Relaxed structures from a DFT study of the (11-22) twin boundary in WC-type WC

They can include metastable forms and reference structures, such as a clean host or a free molecule. Learned potentials proposed many of the starting structures, and made any amorphous part.

One form of the boundary (WC), relaxed in r2SCAN:
{"group": "P2_12_12_1", "cell": {"a": 4.065, "b": 5.045, "c": 24.651}, "sites": [["C", "4a", 0.1005, 0.8683, 0.3934], ["C", "4a", 0.1038, 0.6358, 0.5235], ["C", "4a", 0.1155, 0.6349, 0.6881], ["C", "4a", 0.1286, 0.8655, 0.2293], ["C", "4a", 0.1442, 0.6352, 0.8528], ["C", "4a", 0.1651, 0.8603, 0.0634], ["W", "4a", 0.109, 0.4691, 0.6053], ["W", "4a", 0.1169, 0.0355, 0.4751], ["W", "4a", 0.117, 0.032, 0.3116], ["W", "4a", 0.1291, 0.4681, 0.7707], ["W", "4a", 0.1457, 0.031, 0.1464], ["W", "4a", 0.1646, 0.4632, 0.9346]]}

One form of the boundary (WC), relaxed in r2SCAN:
{"group": "P2_12_12_1", "cell": {"a": 4.065, "b": 5.045, "c": 24.474}, "sites": [["C", "4a", 0.1027, 0.032, 0.5227], ["C", "4a", 0.1065, 0.4644, 0.3951], ["C", "4a", 0.1158, 0.0354, 0.6878], ["C", "4a", 0.1286, 0.4662, 0.229], ["C", "4a", 0.1426, 0.0343, 0.8539], ["C", "4a", 0.1673, 0.4572, 0.064], ["W", "4a", 0.103, 0.6284, 0.4757], ["W", "4a", 0.1052, 0.87, 0.6056], ["W", "4a", 0.1167, 0.632, 0.3119], ["W", "4a", 0.1294, 0.8678, 0.7709], ["W", "4a", 0.1435, 0.6305, 0.1458], ["W", "4a", 0.1603, 0.866, 0.9377]]}

One form of the boundary (WC), relaxed in r2SCAN:
{"group": "P2_1", "cell": {"a": 4.065, "b": 24.945, "c": 5.045, "beta": 90.0}, "sites": [["C", "2a", 0.0128, 0.1445, 0.6929], ["C", "2a", 0.0392, 0.9803, 0.6985], ["C", "2a", 0.0668, 0.8143, 0.6933], ["C", "2a", 0.1924, 0.3595, 0.7949], ["C", "2a", 0.2171, 0.521, 0.8007], ["C", "2a", 0.25, 0.6808, 0.804], ["C", "2a", 0.2706, 0.1012, 0.2024], ["C", "2a", 0.2956, 0.9393, 0.1994], ["C", "2a", 0.3146, 0.7763, 0.2123], ["C", "2a", 0.4483, 0.3988, 0.3007], ["C", "2a", 0.4747, 0.23, 0.6895], ["C", "2a", 0.4753, 0.5622, 0.3027], ["W", "2a", 0.0089, 0.729, 0.5085], ["W", "2a", 0.0264, 0.0621, 0.5333], ["W", "2a", 0.0527, 0.899, 0.5337], ["W", "2a", 0.1754, 0.2816, 0.9723], ["W", "2a", 0.2029, 0.4398, 0.967], ["W", "2a", 0.2275, 0.6023, 0.9687], ["W", "2a", 0.2605, 0.1799, 0.0311], ["W", "2a", 0.2841, 0.0209, 0.0322], ["W", "2a", 0.3118, 0.8576, 0.0314], ["W", "2a", 0.4389, 0.3183, 0.4695], ["W", "2a", 0.4602, 0.4806, 0.468], ["W", "2a", 0.4885, 0.6451, 0.4694]]}

One form of the boundary (50 C and 50 W atoms), relaxed in r2SCAN:
100
Lattice="5.0449 4.0651 0 -5.0449 4.0651 0 0 0 26.6498" pbc="T T T"
W -1.367 3.709 0.258
W 3.68 3.709 0.256
C -2.203 5.742 0.261
C 2.837 5.744 0.259
C 0.314 2.727 1.272
W 1.15 4.75 1.273
W -3.887 4.758 1.274
C 0.317 6.79 1.278
W -1.373 1.731 2.288
C -2.197 3.76 2.301
C 2.834 3.759 2.291
W -1.367 5.795 2.293
C 0.31 0.743 3.305
W 1.146 2.771 3.32
C 0.303 4.797 3.303
W 1.165 6.845 3.309
W -1.349 3.784 4.347
W 3.678 3.865 4.305
C -2.227 5.845 4.274
C 2.808 5.853 4.26
W 1.179 4.838 5.303
C 0.365 2.847 5.376
W -3.824 4.854 5.354
C 0.364 6.957 5.383
W -1.37 6.003 6.201
C 2.732 3.824 6.365
C -2.894 4.729 7.396
C 2.233 4.759 7.36
W 1.242 6.716 7.431
W 1.237 2.603 7.461
W -1.144 1.505 8.501
C -0.319 3.534 8.57
W -1.169 5.51 8.634
C -0.301 7.584 8.585
C -2.835 2.498 9.478
C 2.201 2.511 9.524
W 1.365 4.541 9.503
W -3.678 4.554 9.489
C -0.338 1.443 10.518
W -1.157 3.464 10.544
W 3.894 3.478 10.536
C -0.286 5.51 10.59
C -2.845 4.482 11.546
C 2.202 4.477 11.544
W 1.368 2.445 11.55
W 1.377 6.506 11.554
W -1.158 1.393 12.57
C -0.314 3.428 12.569
W -1.153 5.459 12.575
C -0.313 7.495 12.568
C -2.837 2.386 13.584
C 2.203 2.388 13.586
W -3.68 4.421 13.581
W 1.367 4.422 13.582
C -0.317 1.34 14.603
W -1.15 3.38 14.598
W 3.887 3.372 14.599
C -0.314 5.403 14.597
W 1.367 2.335 15.618
C -2.834 4.371 15.616
C 2.197 4.37 15.626
W 1.373 6.399 15.612
W -1.165 1.285 16.634
C -0.303 3.333 16.628
W -1.146 5.359 16.644
C -0.31 7.387 16.63
C -2.808 2.277 17.585
C 2.227 2.285 17.599
W -3.678 4.265 17.63
W 1.349 4.346 17.672
W -1.179 3.292 18.628
C -0.364 1.173 18.708
W 3.824 3.276 18.679
C -0.365 5.283 18.701
W 1.37 2.127 19.526
C -2.732 4.307 19.69
C -2.233 3.371 20.685
C 2.894 3.402 20.721
W -1.242 1.414 20.756
W -1.237 5.527 20.786
W 1.144 6.625 21.826
C 0.301 0.546 21.91
C 0.319 4.596 21.895
W 1.169 2.62 21.959
W -1.365 3.589 22.827
W 3.678 3.576 22.814
C -2.201 5.619 22.849
C 2.835 5.632 22.803
C 0.338 6.687 23.843
C 0.286 2.62 23.915
W -3.894 4.652 23.861
W 1.157 4.667 23.868
W -1.377 1.624 24.879
C 2.845 3.648 24.871
C -2.202 3.653 24.869
W -1.368 5.685 24.875
C 0.313 0.635 25.893
W 1.153 2.671 25.9
C 0.314 4.702 25.894
W 1.158 6.738 25.895

The cleaved cell (24 C and 24 W atoms), relaxed in r2SCAN:
48
Lattice="5.0449 0 0 0 4.0651 0 0 0 37.6506" pbc="T T F"
C 0.635 0.814 7.078
W 4.888 2.675 7.18
W 2.408 1.624 8.086
C 3.239 3.631 8.156
W 4.887 0.615 9.111
C 0.678 2.648 9.084
C 3.189 1.585 10.118
W 2.371 3.614 10.113
C 0.681 0.55 11.144
W 4.887 2.571 11.149
W 2.362 1.536 12.151
C 3.206 3.567 12.152
W 4.888 0.489 13.172
C 0.681 2.521 13.174
C 3.206 1.48 14.189
W 2.364 3.519 14.184
C 0.686 0.425 15.198
W 4.891 2.452 15.215
W 2.369 1.455 16.23
C 3.189 3.453 16.197
W 4.86 0.343 17.213
C 0.706 2.372 17.263
C 3.208 1.433 18.247
W 2.344 3.52 18.212
W 0.179 1.488 19.438
C 4.359 3.466 19.404
C 1.816 0.34 20.387
W 2.707 2.375 20.437
W 0.153 3.488 21.421
C 4.379 1.421 21.454
W 2.676 0.42 22.435
C 1.837 2.457 22.453
W 0.158 1.487 23.467
C 4.362 3.513 23.462
C 1.841 0.488 24.476
W 2.679 2.521 24.479
C 4.361 1.534 25.499
W 0.161 3.569 25.5
W 2.68 0.539 26.501
C 1.842 2.582 26.507
W 0.151 1.581 27.538
C 4.379 3.617 27.532
W 2.68 2.648 28.539
C 1.845 0.615 28.566
C 4.329 1.599 29.495
W 0.114 3.656 29.565
W 2.68 0.642 30.471
C 1.887 2.847 30.573
